Relaxed surfaces of NiCuZn2 (Fm-3m)

Miller indices refer to the conventional cell with roughly a = 5.8 Å. A slab's termination, or an adsorbate's site, needn't be the most stable one. Unless it was free, the lattice is the bulk crystal's, which may come from another functional.

A (110) slab (4 Cu, 4 Ni and 8 Zn atoms), relaxed in r2SCAN:
16
Lattice="4.0775 0 0 0 5.7665 0 0 0 20.2563" pbc="T T F"
Zn 2.039 1.399 6.926
Zn 2.039 4.368 6.926
Cu 0 2.883 7.193
Ni 0 0 7.251
Cu 2.039 0 9.026
Ni 2.039 2.883 8.989
Zn 0 1.44 9.206
Zn 0 4.326 9.206
Zn 2.039 1.443 11.05
Zn 2.039 4.323 11.05
Cu 0 2.883 11.23
Ni 0 0 11.267
Ni 2.039 2.883 13.005
Cu 2.039 0 13.064
Zn 0 1.484 13.33
Zn 0 4.282 13.33

A (110) slab with H added as an adsorbate (8 Cu, 1 H, 8 Ni and 16 Zn atoms), relaxed in r2SCAN with the first 16 atoms held:
33
Lattice="4.0775 5.7665 0 -4.0775 5.7665 0 0 0 20.2563" pbc="T T F"
Zn -2.039 4.368 5.676
Zn 2.039 4.368 5.676
Zn -2.039 7.165 5.676
Zn 2.039 7.165 5.676
Cu 0 2.883 5.943
Cu 0 8.65 5.943
Ni 0 0 6.001
Ni 0 5.767 6.001
Ni -2.039 2.883 7.739
Ni 2.039 2.883 7.739
Cu -2.039 5.767 7.776
Cu 2.039 5.767 7.776
Zn 0 1.44 7.956
Zn 0 4.326 7.956
Zn 0 7.207 7.956
Zn 0 10.093 7.956
Zn -2.036 4.318 9.813
Zn 2.043 4.324 9.775
Zn -2.034 7.237 9.834
Zn 2.044 7.181 9.818
Cu 0.003 2.892 9.971
Ni -0.004 5.748 9.998
Cu 0.009 8.661 9.97
Ni 0.012 11.514 9.992
Ni 2.027 2.978 11.816
Cu 2.025 5.73 11.849
Cu -2.056 5.787 11.822
Ni 2.027 8.603 11.765
Zn 0.004 1.48 12.042
Zn -0.026 7.238 12.042
Zn -0.075 4.289 12.063
Zn 0.049 10.052 12.078
H 2.232 4.25 12.794

A (110) slab with H added as an adsorbate (8 Cu, 1 H, 8 Ni and 16 Zn atoms), relaxed in r2SCAN with the first 16 atoms held:
33
Lattice="4.0775 5.7665 0 -4.0775 5.7665 0 0 0 20.2563" pbc="T T F"
Zn -2.039 4.368 5.676
Zn 2.039 4.368 5.676
Zn -2.039 7.165 5.676
Zn 2.039 7.165 5.676
Cu 0 2.883 5.943
Cu 0 8.65 5.943
Ni 0 0 6.001
Ni 0 5.767 6.001
Ni -2.039 2.883 7.739
Ni 2.039 2.883 7.739
Cu -2.039 5.767 7.776
Cu 2.039 5.767 7.776
Zn 0 1.44 7.956
Zn 0 4.326 7.956
Zn 0 7.207 7.956
Zn 0 10.093 7.956
Zn -2.04 4.324 9.818
Zn 2.046 4.313 9.783
Zn -2.032 7.222 9.784
Zn 2.037 7.209 9.815
Cu 0.006 2.883 9.957
Ni -0.015 5.754 10.025
Ni 4.062 5.785 10.027
Cu 0.028 8.65 9.992
Ni 2.007 2.887 11.743
Cu 1.972 5.697 11.804
Cu -2.105 5.836 11.805
Ni 1.99 8.645 11.812
Zn -0.075 1.475 12.08
Zn -0.076 4.292 12.073
Zn -0.043 7.244 12.075
Zn -0.039 10.057 12.073
H -1.127 2.84 13.035

A (110) slab with CH3 added as an adsorbate (1 C, 8 Cu, 3 H, 8 Ni and 16 Zn atoms), relaxed in r2SCAN with the first 16 atoms held:
36
Lattice="4.0775 5.7665 0 -4.0775 5.7665 0 0 0 20.2563" pbc="T T F"
Zn -2.039 4.368 5.676
Zn 2.039 4.368 5.676
Zn -2.039 7.165 5.676
Zn 2.039 7.165 5.676
Cu 0 2.883 5.943
Cu 0 8.65 5.943
Ni 0 0 6.001
Ni 0 5.767 6.001
Ni -2.039 2.883 7.739
Ni 2.039 2.883 7.739
Cu -2.039 5.767 7.776
Cu 2.039 5.767 7.776
Zn 0 1.44 7.956
Zn 0 4.326 7.956
Zn 0 7.207 7.956
Zn 0 10.093 7.956
Zn -2.039 4.318 9.784
Zn 2.039 4.296 9.835
Zn 2.039 7.215 9.778
Zn -2.039 7.241 9.856
Cu 0.003 2.886 9.965
Ni 0.001 5.758 10.008
Cu -0.003 8.652 9.965
Ni -0.001 11.525 10.008
Ni 2.039 8.638 11.744
Cu -2.039 5.72 11.807
Cu 2.039 5.813 11.79
Zn 0.001 1.474 12.027
Ni 2.039 2.934 11.988
Zn -0.022 4.289 12.041
Zn -0.001 7.241 12.027
Zn 0.022 10.055 12.041
C 2.039 3.155 13.953
H 1.162 3.681 14.34
H -1.162 9.447 14.34
H -2.039 7.914 14.374

A (110) slab with CH3 added as an adsorbate (1 C, 8 Cu, 3 H, 8 Ni and 16 Zn atoms), relaxed in r2SCAN with the first 16 atoms held:
36
Lattice="4.0775 5.7665 0 -4.0775 5.7665 0 0 0 20.2563" pbc="T T F"
Zn -2.039 4.368 5.676
Zn 2.039 4.368 5.676
Zn -2.039 7.165 5.676
Zn 2.039 7.165 5.676
Cu 0 2.883 5.943
Cu 0 8.65 5.943
Ni 0 0 6.001
Ni 0 5.767 6.001
Ni -2.039 2.883 7.739
Ni 2.039 2.883 7.739
Cu -2.039 5.767 7.776
Cu 2.039 5.767 7.776
Zn 0 1.44 7.956
Zn 0 4.326 7.956
Zn 0 7.207 7.956
Zn 0 10.093 7.956
Zn -2.04 4.311 9.806
Zn 2.045 4.323 9.808
Zn -2.041 7.169 9.81
Zn 2.04 7.265 9.86
Cu 0.002 2.891 9.957
Ni 0.011 5.749 9.982
Cu -0.014 8.659 9.961
Ni -0.001 11.512 9.993
Ni -1.965 8.576 11.746
Cu 2.13 5.794 11.819
Ni -1.96 3.028 11.915
Cu -1.959 5.73 11.855
Zn 0.055 1.49 12.012
Zn 0.188 4.296 12.001
Zn 0.088 7.218 12.004
Zn 0.004 10.051 12.052
C -2.455 4.109 13.647
H -1.916 3.236 14.046
H -1.921 5.002 13.997
H 0.657 9.884 14.17
